Relaxed surfaces of PdNiSi (Pnma)

Miller indices refer to the conventional cell with roughly a = 5.5 Å, b = 3.8 Å, c = 7.2 Å. A slab's termination, or an adsorbate's site, needn't be the most stable one. Unless it was free, the lattice is the bulk crystal's, which may come from another functional.

A (210) slab (16 Ni, 16 Pd and 16 Si atoms), relaxed in RPBE:
48
Lattice="7.0392 0 0 0 9.4916 0 0 0 22.6426" pbc="T T F"
Si 6.082 2.258 7.281
Si 4.476 7.004 7.281
Pd 4.737 4.451 7.507
Pd 5.822 9.197 7.507
Ni 3.933 1.755 7.782
Ni 6.626 6.501 7.782
Ni 0.402 4.045 7.857
Ni 3.117 8.791 7.857
Pd 1.138 1.353 8.281
Si 2.584 3.54 8.327
Pd 2.382 6.099 8.281
Si 0.936 8.286 8.327
Si 4.42 0.311 9.471
Si 6.139 5.057 9.471
Pd 5.842 2.483 9.839
Pd 4.717 7.229 9.839
Ni 3.941 4.556 10.096
Ni 6.618 9.301 10.096
Ni 3.077 2.122 10.169
Ni 0.443 6.868 10.169
Pd 1.173 4.191 10.574
Pd 2.346 8.937 10.574
Si 0.904 1.613 10.781
Si 2.615 6.359 10.781
Si 4.424 3.132 11.861
Si 6.135 7.878 11.861
Pd 4.693 0.555 12.069
Pd 5.866 5.301 12.069
Ni 0.421 0.19 12.547
Ni 6.597 2.624 12.474
Ni 3.099 4.936 12.547
Ni 3.962 7.369 12.474
Pd 2.322 2.263 12.804
Pd 1.197 7.009 12.804
Si 0.901 4.434 13.171
Si 2.619 9.18 13.171
Si 6.104 1.205 14.316
Si 4.455 5.951 14.316
Pd 4.658 3.392 14.361
Pd 5.901 8.138 14.361
Ni 3.922 0.701 14.786
Ni 6.637 5.447 14.786
Ni 0.413 2.991 14.86
Ni 3.107 7.737 14.86
Pd 1.217 0.295 15.136
Pd 2.303 5.041 15.136
Si 2.563 2.488 15.362
Si 0.957 7.233 15.362

A (210) slab with C added as an adsorbate (1 C, 16 Ni, 16 Pd and 16 Si atoms), relaxed in RPBE with the first 24 atoms held:
49
Lattice="7.0392 0 0 0 9.4916 0 0 0 22.6426" pbc="T T F"
Si 6.082 2.258 6.031
Si 4.476 7.004 6.031
Pd 4.737 4.451 6.257
Pd 5.822 9.197 6.257
Ni 3.933 1.755 6.532
Ni 6.626 6.501 6.532
Ni 0.402 4.045 6.607
Ni 3.117 8.791 6.607
Pd 1.138 1.353 7.031
Pd 2.382 6.099 7.031
Si 2.584 3.54 7.077
Si 0.936 8.286 7.077
Si 4.42 0.311 8.221
Si 6.139 5.057 8.221
Pd 5.842 2.483 8.589
Pd 4.717 7.229 8.589
Ni 3.941 4.556 8.846
Ni 6.618 9.301 8.846
Ni 3.077 2.122 8.919
Ni 0.443 6.868 8.919
Pd 1.173 4.191 9.324
Pd 2.346 8.937 9.324
Si 0.904 1.613 9.531
Si 2.615 6.359 9.531
Si 4.424 3.128 10.601
Si 6.132 7.872 10.61
Pd 4.688 0.557 10.841
Pd 5.881 5.309 10.81
Ni 6.617 2.649 11.212
Ni 0.39 0.177 11.293
Ni 3.104 4.93 11.29
Ni 3.972 7.368 11.253
Pd 2.345 2.235 11.575
Pd 1.188 7.027 11.59
Si 0.924 4.444 11.922
Si 2.593 9.17 11.883
Si 6.173 1.256 13.035
Si 4.487 5.865 13.034
Pd 4.651 3.339 13.13
Pd 5.881 8.142 13.345
Ni 6.655 5.43 13.543
Ni 3.99 0.655 13.608
Ni 0.438 3.023 13.633
Ni 3.171 7.724 13.67
Pd 1.247 0.321 13.855
Pd 2.34 5.059 13.901
Si 2.567 2.508 14.153
Si 0.981 7.17 14.182
C 4.326 8.701 14.61

A (210) slab with C added as an adsorbate (1 C, 16 Ni, 16 Pd and 16 Si atoms), relaxed in RPBE with the first 24 atoms held:
49
Lattice="7.0392 0 0 0 9.4916 0 0 0 22.6426" pbc="T T F"
Si 6.082 2.258 6.031
Si 4.476 7.004 6.031
Pd 4.737 4.451 6.257
Pd 5.822 9.197 6.257
Ni 3.933 1.755 6.532
Ni 6.626 6.501 6.532
Ni 0.402 4.045 6.607
Ni 3.117 8.791 6.607
Pd 1.138 1.353 7.031
Pd 2.382 6.099 7.031
Si 2.584 3.54 7.077
Si 0.936 8.286 7.077
Si 4.42 0.311 8.221
Si 6.139 5.057 8.221
Pd 5.842 2.483 8.589
Pd 4.717 7.229 8.589
Ni 3.941 4.556 8.846
Ni 6.618 9.301 8.846
Ni 3.077 2.122 8.919
Ni 0.443 6.868 8.919
Pd 1.173 4.191 9.324
Pd 2.346 8.937 9.324
Si 0.904 1.613 9.531
Si 2.615 6.359 9.531
Si 4.431 3.128 10.598
Si 6.12 7.883 10.611
Pd 4.678 0.549 10.823
Pd 5.878 5.318 10.845
Ni 6.618 2.653 11.188
Ni 0.403 0.191 11.29
Ni 3.128 4.936 11.287
Ni 3.953 7.365 11.267
Pd 1.187 7.018 11.507
Pd 2.335 2.253 11.561
Si 0.935 4.473 11.875
Si 2.6 9.132 11.942
Si 6.082 1.278 12.994
Pd 4.728 3.406 13.109
Si 4.527 5.96 13.077
Pd 5.803 8.192 13.159
Ni 3.925 0.688 13.525
Ni 0.459 3.043 13.563
Ni 6.871 5.613 13.593
Ni 2.792 7.532 13.665
Pd 1.2 0.419 13.841
Pd 2.48 4.883 13.937
Si 2.624 2.46 14.14
C 1.356 6.475 14.357
Si 0.431 7.937 14.922

A (210) slab with O added as an adsorbate (16 Ni, 1 O, 16 Pd and 16 Si atoms), relaxed in RPBE with the first 24 atoms held:
49
Lattice="7.0392 0 0 0 9.4916 0 0 0 22.6426" pbc="T T F"
Si 6.082 2.258 6.031
Si 4.476 7.004 6.031
Pd 4.737 4.451 6.257
Pd 5.822 9.197 6.257
Ni 3.933 1.755 6.532
Ni 6.626 6.501 6.532
Ni 0.402 4.045 6.607
Ni 3.117 8.791 6.607
Pd 1.138 1.353 7.031
Pd 2.382 6.099 7.031
Si 2.584 3.54 7.077
Si 0.936 8.286 7.077
Si 4.42 0.311 8.221
Si 6.139 5.057 8.221
Pd 5.842 2.483 8.589
Pd 4.717 7.229 8.589
Ni 3.941 4.556 8.846
Ni 6.618 9.301 8.846
Ni 3.077 2.122 8.919
Ni 0.443 6.868 8.919
Pd 1.173 4.191 9.324
Pd 2.346 8.937 9.324
Si 0.904 1.613 9.531
Si 2.615 6.359 9.531
Si 4.422 3.126 10.601
Si 6.149 7.872 10.606
Pd 4.7 0.56 10.795
Pd 5.859 5.299 10.846
Ni 6.598 2.628 11.211
Ni 3.965 7.371 11.213
Ni 0.428 0.199 11.293
Ni 3.094 4.929 11.292
Pd 2.33 2.247 11.558
Pd 1.189 6.999 11.62
Si 0.895 4.449 11.892
Si 2.634 9.194 11.895
Si 4.449 5.954 13.026
Si 6.098 1.226 13.064
Pd 4.682 3.391 13.119
Pd 5.893 8.194 13.087
Ni 3.931 0.713 13.534
Ni 0.452 2.977 13.57
Ni 6.606 5.449 13.558
Ni 3.126 7.769 13.595
Pd 1.223 0.356 13.899
Pd 2.341 5.035 13.862
Si 2.6 2.498 14.13
Si 0.959 7.45 14.185
O 0.524 6.172 15.131
